Relaxed surfaces of Fe5Te2As2 (C2/m)

Miller indices refer to the conventional cell with roughly a = 12.4 Å, b = 3.8 Å, c = 9.2 Å, beta = 133.1°. A slab's termination, or an adsorbate's site, needn't be the most stable one. Unless it was free, the lattice is the bulk crystal's, which may come from another functional.

A (001) slab (4 As, 10 Fe and 4 Te atoms, net moment 27 μB), relaxed in r2SCAN:
18
Lattice="3.8929 0 0 -1.9464 6.4425 0 0 0 25.4364" pbc="T T F"
Te 0 1.156 7.116
Fe 0 5.966 8.129
As 1.946 4.294 8.379
Fe 1.946 1.862 8.975
Fe 1.946 6.439 9.579
Fe 0 4.601 10.098
As 0 2.196 10.558
Fe 1.946 0.523 11.011
Te 1.946 5.096 11.932
Te 1.946 1.766 13.505
Fe 1.946 6.338 14.426
As 0 4.665 14.879
Fe 0 2.26 15.338
Fe 1.946 0.423 15.858
Fe 1.946 4.999 16.461
As 1.946 2.567 17.058
Fe 0 0.896 17.308
Te 0 5.705 18.321

A (201) slab (8 As, 20 Fe and 8 Te atoms, net moment 52.8 μB), relaxed in r2SCAN:
36
Lattice="3.8929 0 0 -1.9464 14.0018 0 0 0 26.9338" pbc="T T F"
As 1.946 12.687 7.133
Te 0 2.188 7.406
Fe 1.946 0.315 7.55
Fe 0 12.331 8.765
Fe 0 0.108 9.117
Fe 1.946 1.95 9.41
As 1.946 4.373 10.035
Te 1.946 7.843 10.391
Te 1.946 11.691 10.434
Fe 0 5.943 10.559
Fe 0 13.869 10.643
As 0 1.541 11.006
Fe 0 3.868 11.728
Fe 1.946 5.722 12.097
Fe 0 7.607 12.377
As 0 9.996 12.94
Fe 1.946 11.665 13.292
Te 0 13.752 13.367
Te 1.946 3.455 13.567
Fe 0 5.542 13.642
As 1.946 7.212 13.994
Fe 1.946 9.6 14.556
Fe 0 11.486 14.837
Fe 1.946 13.339 15.206
As 0 1.665 15.927
Fe 1.946 3.338 16.291
Fe 1.946 11.264 16.375
Te 0 5.516 16.5
Te 0 9.364 16.543
As 0 12.835 16.898
Fe 1.946 1.255 17.524
Fe 0 3.098 17.816
Fe 1.946 4.876 18.169
Fe 1.946 2.891 19.384
Te 0 1.017 19.528
As 0 4.52 19.801
